Relaxed surfaces of Nb4C3 (C2/c)

Miller indices refer to the conventional cell with roughly a = 6.3 Å, b = 12.6 Å, c = 5.4 Å, beta = 125.3°. A slab's termination, or an adsorbate's site, needn't be the most stable one. Unless it was free, the lattice is the bulk crystal's, which may come from another functional.

A (24-1) slab (30 C and 40 Nb atoms), relaxed in r2SCAN+rVV10:
70
Lattice="8.9616 0 0 4.4799 8.8648 0 0 0 23.7562" pbc="T T F"
C 5.614 2.168 7.324
C 7.85 4.46 7.343
C 5.586 6.674 7.34
C 10.054 2.239 7.401
C 3.341 4.488 7.359
C 7.845 8.837 7.377
Nb 5.612 4.429 7.549
Nb 10.053 4.371 7.542
Nb 3.509 6.571 7.54
Nb 1.258 0.024 7.572
Nb 5.44 0.052 7.563
Nb 3.376 2.276 7.555
Nb 7.8 2.357 7.557
Nb 7.68 6.608 7.63
C 5.597 0.045 9.645
Nb 10.08 2.239 9.648
Nb 3.313 4.456 9.633
C 10.081 4.468 9.645
C 3.377 6.676 9.638
C 1.122 0.017 9.658
Nb 7.843 0.028 9.728
Nb 3.346 0.11 9.719
Nb 5.591 2.235 9.662
C 3.357 2.25 9.661
C 7.841 2.255 9.655
Nb 7.901 4.434 9.679
Nb 5.564 6.697 9.699
Nb 10.167 6.68 9.702
Nb 5.595 0.027 11.788
Nb 7.753 2.252 11.804
C 10.075 6.658 11.845
Nb 1.115 0.003 11.878
C 7.839 0.031 11.866
C 3.368 0.08 11.911
Nb 3.449 2.245 11.883
C 5.6 2.269 11.873
C 7.842 4.468 11.883
Nb 9.994 4.492 11.873
C 5.604 6.706 11.89
Nb 12.328 6.734 11.878
Nb 5.689 4.485 11.952
Nb 7.847 6.711 11.968
Nb 10.097 6.627 14.037
Nb 5.6 6.71 14.028
Nb 7.879 0.04 14.057
C 1.104 0.061 14.119
Nb 3.276 0.057 14.054
Nb 1.168 2.281 14.123
C 3.362 2.269 14.111
Nb 5.542 2.304 14.077
Nb 3.363 4.499 14.108
C 5.602 4.483 14.101
Nb 7.852 4.503 14.094
C 10.086 4.487 14.095
C 7.846 6.692 14.111
C 12.321 6.72 14.098
Nb 5.763 0.129 16.126
Nb 0.972 0.167 16.216
Nb 7.831 2.308 16.207
Nb 3.39 2.366 16.214
Nb 5.643 4.38 16.199
Nb 10.067 4.462 16.201
Nb 8.003 6.685 16.193
Nb 12.185 6.714 16.184
C 7.857 0.063 16.416
C 1.14 2.25 16.397
C 5.593 2.277 16.413
C 3.389 4.498 16.355
C 7.829 4.569 16.432
C 10.078 6.765 16.38

A (001) slab (18 C and 24 Nb atoms), relaxed in r2SCAN+rVV10:
42
Lattice="6.2432 0 0 -3.1216 6.2934 0 0 0 26.1742" pbc="T T F"
C -0.774 2.324 7.408
C 2.349 2.366 7.399
C -0.774 5.497 7.405
Nb 0.852 0.838 7.615
Nb 3.84 0.839 7.629
Nb 0.713 3.831 7.605
Nb 3.969 3.866 7.606
C 3.906 0.777 9.727
Nb 2.345 2.383 9.747
C 3.904 3.911 9.712
C 0.778 3.972 9.711
Nb -0.766 5.496 9.674
Nb -0.799 2.385 9.76
Nb 2.349 5.489 9.831
Nb 3.912 0.816 11.862
C -0.779 2.327 11.975
C 2.341 2.373 11.968
Nb 0.802 3.876 11.959
Nb 3.875 3.876 11.956
C 2.349 5.514 11.958
Nb 0.764 0.822 12.081
Nb 2.356 5.471 14.093
C 0.772 0.78 14.216
Nb -0.755 2.417 14.219
Nb 2.318 2.417 14.216
C 0.779 3.921 14.206
C 3.899 3.967 14.199
Nb -0.792 5.477 14.312
Nb 0.772 0.805 16.343
Nb 0.776 3.91 16.427
Nb 3.92 3.908 16.414
C -0.786 5.516 16.447
Nb 3.887 0.798 16.5
C 2.343 2.322 16.463
C -0.784 2.382 16.462
Nb -0.72 5.454 18.545
Nb -0.849 2.427 18.568
Nb 2.407 2.463 18.57
Nb 2.269 5.456 18.559
C 3.894 0.797 18.769
C 0.771 3.928 18.776
C 3.894 3.97 18.766

A (22-1) slab (24 C and 32 Nb atoms), relaxed in r2SCAN+rVV10:
56
Lattice="7.025 0 0 0.0006 8.9616 0 0 0 25.3325" pbc="T T F"
C 0.892 7.843 7.463
Nb 0.882 0.923 7.552
Nb 0.965 5.79 7.748
C 5.962 1.126 8.05
C 5.941 5.591 8.032
Nb 5.939 3.375 8.268
Nb 5.92 7.82 8.275
C 3.895 3.37 8.78
C 3.839 7.822 8.77
Nb 3.961 1.1 8.907
Nb 3.995 5.613 8.902
C 1.772 1.117 9.463
Nb 1.835 3.295 9.509
Nb 1.862 7.898 9.484
Nb 6.682 1.176 10.236
C 6.691 3.36 10.214
Nb 6.649 5.535 10.249
C 4.558 1.117 10.913
Nb 4.547 3.351 10.925
C 4.583 5.591 10.942
Nb 4.556 7.842 10.961
Nb 2.495 1.122 11.579
C 2.442 3.363 11.591
C 2.48 7.837 11.608
Nb 2.496 5.594 11.69
Nb 0.405 3.433 12.288
C 0.354 5.595 12.309
Nb 0.387 7.757 12.347
Nb 5.234 1.047 13.044
Nb 5.252 5.685 12.985
C 5.285 7.847 13.023
Nb 3.142 7.848 13.642
C 3.196 1.118 13.741
C 3.158 5.605 13.725
Nb 3.143 3.359 13.754
Nb 1.092 1.129 14.407
C 1.08 3.363 14.419
Nb 1.082 5.6 14.372
C 1.056 7.852 14.39
C 5.972 1.12 15.118
Nb 5.981 3.304 15.097
Nb 6.015 7.907 15.083
Nb 3.803 1.185 15.824
Nb 3.777 5.544 15.849
C 3.866 3.364 15.869
Nb 1.678 3.38 16.425
Nb 1.643 7.829 16.431
C 1.743 1.11 16.552
C 1.8 5.62 16.562
Nb 6.724 1.106 17.064
Nb 6.743 5.622 17.058
C 6.702 3.354 17.283
C 6.723 7.851 17.3
Nb 4.674 7.652 17.584
Nb 4.757 3.557 17.781
C 4.747 5.599 17.87
